Relaxed structures: P63/mmc Ti(10-11) on F-43m CuI(110)

8 cells of Ti(10-11) on 5 of CuI(110), with [1-210] along [001]; the film is strained by +2.1% and +0.1% in the plane and −1.4% along its normal. The learned potential PET-MAD placed the film on the substrate, for up to three pairs of terminations. DFT then relaxed up to 6 Å on each side of the interface, with the rest of the substrate held and the rest of the film rigid, and the same atoms of each slab alone.

The interface (Cu45I45Ti96), relaxed in r2SCAN+rVV10:
186
Lattice="0 5.9851 0 -21.1607 0 0 0 0 44.8" pbc="T T F"
I -19.061 1.431 7.275
I -14.829 1.431 7.275
I -10.597 1.431 7.275
I -6.365 1.431 7.275
I -2.132 1.431 7.275
Cu -16.947 0.667 8.466
Cu -12.714 0.667 8.466
Cu -8.482 0.667 8.466
Cu -4.25 0.667 8.466
Cu -0.018 0.667 8.466
Cu -19.023 2.717 9.457
Cu -14.791 2.717 9.457
Cu -10.559 2.717 9.457
Cu -6.327 2.717 9.457
Cu -2.095 2.717 9.457
I -21.147 4.346 9.589
I -16.915 4.346 9.589
I -12.683 4.346 9.589
I -8.451 4.346 9.589
I -4.219 4.346 9.589
Cu -21.155 5.941 11.591
Cu -16.922 5.941 11.591
Cu -12.69 5.941 11.591
Cu -8.458 5.941 11.591
Cu -4.226 5.941 11.591
I -19.04 1.448 11.713
I -14.808 1.448 11.713
I -10.576 1.448 11.713
I -6.344 1.448 11.713
I -2.112 1.448 11.713
Cu -19.045 2.993 13.787
Cu -14.813 2.993 13.787
Cu -10.58 2.993 13.787
Cu -6.348 2.993 13.787
Cu -2.116 2.993 13.787
I -16.928 4.489 13.787
I -12.696 4.489 13.787
I -8.464 4.489 13.787
I -4.232 4.489 13.787
I 0 4.489 13.787
Cu -16.928 0 15.903
Cu -12.696 0 15.903
Cu -8.464 0 15.903
Cu -4.232 0 15.903
Cu 0 0 15.903
I -19.045 1.496 15.903
I -14.813 1.496 15.903
I -10.58 1.496 15.903
I -6.348 1.496 15.903
I -2.116 1.496 15.903
Cu -19.045 2.993 18.019
Cu -14.813 2.993 18.019
Cu -10.58 2.993 18.019
Cu -6.348 2.993 18.019
Cu -2.116 2.993 18.019
I -16.928 4.489 18.019
I -12.696 4.489 18.019
I -8.464 4.489 18.019
I -4.232 4.489 18.019
I 0 4.489 18.019
Cu -21.098 0.09 20.042
Cu -17.056 0.108 20.04
Cu -12.557 0.098 20.03
I -14.796 1.398 20.048
Cu -8.528 0.024 20.112
I -6.343 1.456 20.113
I -2.133 1.5 20.143
I -19.074 1.632 20.191
I -10.537 1.626 20.233
Cu -4.225 5.94 20.171
I -16.836 4.399 22.003
Cu -14.757 2.916 22.054
Cu -6.35 3.039 22.121
Cu -2.051 3.187 22.07
I -12.774 4.528 22.107
I -8.435 4.524 22.258
I -21.155 4.69 22.254
I -4.248 4.505 22.356
Cu -10.633 3.207 22.665
Cu -19.056 3.349 22.933
I -18.442 1.08 24.038
I -10.907 1.132 24.27
I -6.659 1.48 24.309
I -1.575 1.885 24.358
I -14.751 2.254 24.601
Cu -17.519 4.423 24.597
Cu -11.873 4.566 24.63
Cu -9.475 3.956 24.819
Cu -20.25 4.12 24.938
Cu -4.427 5.377 24.912
Ti -13.186 0.578 26.357
Ti -18.612 2.651 26.4
Ti -2.679 3.873 26.415
Ti -7.881 5.522 26.393
Ti -2.704 0.685 26.547
Ti -7.888 2.706 26.527
Ti -18.61 5.554 26.493
Ti -13.213 3.663 26.557
Ti -16.08 0.842 26.744
Ti -10.711 2.508 26.738
Ti -16.118 4.004 26.778
Ti -10.712 5.281 26.788
Ti -5.407 0.835 26.868
Ti -0.194 2.56 26.872
Ti -5.492 4.045 26.91
Ti -0.277 5.372 26.954
Ti -9.015 1.046 28.519
Ti -3.717 2.354 28.534
Ti -14.35 5.324 28.55
Ti -19.617 1.048 28.555
Ti -14.331 2.269 28.558
Ti -19.639 3.999 28.625
Ti -9.012 4.026 28.606
Ti -3.747 5.366 28.649
Ti -11.905 0.93 28.855
Ti -17.205 2.426 28.87
Ti -1.327 0.99 29.007
Ti -6.608 2.426 28.997
Ti -11.887 3.898 28.968
Ti -1.385 3.932 28.982
Ti -17.206 5.435 28.953
Ti -6.657 5.455 28.979
Ti -15.579 3.894 30.742
Ti -15.58 0.922 30.78
Ti -4.989 0.921 30.786
Ti -10.282 2.436 30.769
Ti -20.861 2.477 30.793
Ti -4.993 3.919 30.776
Ti -20.863 5.458 30.77
Ti -10.286 5.458 30.751
Ti -18.441 0.936 31.183
Ti -7.861 0.936 31.183
Ti -13.151 2.432 31.183
Ti -2.57 2.432 31.183
Ti -18.441 3.928 31.183
Ti -7.861 3.928 31.183
Ti -13.151 5.424 31.183
Ti -2.57 5.424 31.183
Ti -11.495 0.936 32.966
Ti -0.914 0.936 32.966
Ti -16.785 2.433 32.966
Ti -6.204 2.433 32.966
Ti -11.495 3.929 32.966
Ti -0.914 3.929 32.966
Ti -16.785 5.425 32.966
Ti -6.204 5.425 32.966
Ti -14.366 0.939 33.379
Ti -3.786 0.939 33.379
Ti -19.656 2.436 33.379
Ti -9.076 2.436 33.379
Ti -14.366 3.932 33.379
Ti -3.786 3.932 33.379
Ti -19.656 5.428 33.379
Ti -9.076 5.428 33.379
Ti -17.996 0.936 35.139
Ti -7.415 0.936 35.139
Ti -12.706 2.432 35.139
Ti -2.125 2.432 35.139
Ti -17.996 3.929 35.139
Ti -7.415 3.929 35.139
Ti -12.706 5.425 35.139
Ti -2.125 5.425 35.139
Ti -20.902 0.946 35.609
Ti -10.322 0.946 35.609
Ti -15.612 2.442 35.609
Ti -5.032 2.442 35.609
Ti -20.902 3.939 35.609
Ti -10.322 3.939 35.609
Ti -15.612 5.435 35.609
Ti -5.032 5.435 35.609
Ti -13.842 0.938 37.19
Ti -3.261 0.938 37.19
Ti -19.132 2.435 37.19
Ti -8.552 2.435 37.19
Ti -13.842 3.931 37.19
Ti -3.261 3.931 37.19
Ti -19.132 5.427 37.19
Ti -8.552 5.427 37.19
Ti -16.733 0.948 37.62
Ti -6.153 0.948 37.62
Ti -11.443 2.444 37.62
Ti -0.863 2.444 37.62
Ti -16.733 3.941 37.62
Ti -6.153 3.941 37.62
Ti -11.443 5.437 37.62
Ti -0.863 5.437 37.62

The strained slab of P63/mmc Ti(10-11) alone (Ti96), relaxed in r2SCAN+rVV10:
96
Lattice="0 5.9851 0 -21.1607 0 0 0 0 25.6" pbc="T T F"
Ti -13.126 1.017 7.185
Ti -2.546 1.017 7.185
Ti -18.417 2.514 7.185
Ti -7.836 2.514 7.185
Ti -13.126 4.01 7.185
Ti -2.546 4.01 7.185
Ti -18.417 5.506 7.185
Ti -7.836 5.506 7.185
Ti -16.081 1.014 7.622
Ti -5.501 1.014 7.622
Ti -10.791 2.51 7.622
Ti -0.211 2.51 7.622
Ti -16.081 4.007 7.622
Ti -5.501 4.007 7.622
Ti -10.791 5.503 7.622
Ti -0.211 5.503 7.622
Ti -19.586 1.017 9.273
Ti -9.005 1.017 9.273
Ti -14.295 2.513 9.273
Ti -3.715 2.513 9.273
Ti -19.586 4.009 9.273
Ti -9.005 4.009 9.273
Ti -14.295 5.505 9.273
Ti -3.715 5.505 9.273
Ti -11.917 1.013 9.716
Ti -1.337 1.013 9.716
Ti -17.207 2.51 9.716
Ti -6.627 2.51 9.716
Ti -11.917 4.006 9.716
Ti -1.337 4.006 9.716
Ti -17.207 5.502 9.716
Ti -6.627 5.502 9.716
Ti -15.567 1.014 11.492
Ti -4.987 1.014 11.492
Ti -20.857 2.51 11.492
Ti -10.277 2.51 11.492
Ti -15.567 4.006 11.492
Ti -4.987 4.006 11.492
Ti -20.857 5.503 11.492
Ti -10.277 5.503 11.492
Ti -18.439 1.013 11.906
Ti -7.859 1.013 11.906
Ti -13.149 2.51 11.906
Ti -2.569 2.51 11.906
Ti -18.439 4.006 11.906
Ti -7.859 4.006 11.906
Ti -13.149 5.502 11.906
Ti -2.569 5.502 11.906
Ti -11.493 1.014 13.689
Ti -0.913 1.014 13.689
Ti -16.783 2.51 13.689
Ti -6.203 2.51 13.689
Ti -11.493 4.007 13.689
Ti -0.913 4.007 13.689
Ti -16.783 5.503 13.689
Ti -6.203 5.503 13.689
Ti -14.365 1.017 14.102
Ti -3.784 1.017 14.102
Ti -19.655 2.513 14.102
Ti -9.075 2.513 14.102
Ti -14.365 4.009 14.102
Ti -3.784 4.009 14.102
Ti -19.655 5.506 14.102
Ti -9.075 5.506 14.102
Ti -17.994 1.014 15.862
Ti -7.414 1.014 15.862
Ti -12.704 2.51 15.862
Ti -2.124 2.51 15.862
Ti -17.994 4.006 15.862
Ti -7.414 4.006 15.862
Ti -12.704 5.502 15.862
Ti -2.124 5.502 15.862
Ti -20.901 1.024 16.332
Ti -10.32 1.024 16.332
Ti -15.611 2.52 16.332
Ti -5.03 2.52 16.332
Ti -20.901 4.016 16.332
Ti -10.32 4.016 16.332
Ti -15.611 5.512 16.332
Ti -5.03 5.512 16.332
Ti -13.84 1.016 17.913
Ti -3.26 1.016 17.913
Ti -19.13 2.512 17.913
Ti -8.55 2.512 17.913
Ti -13.84 4.008 17.913
Ti -3.26 4.008 17.913
Ti -19.13 5.505 17.913
Ti -8.55 5.505 17.913
Ti -16.732 1.026 18.343
Ti -6.151 1.026 18.343
Ti -11.441 2.522 18.343
Ti -0.861 2.522 18.343
Ti -16.732 4.018 18.343
Ti -6.151 4.018 18.343
Ti -11.441 5.514 18.343
Ti -0.861 5.514 18.343
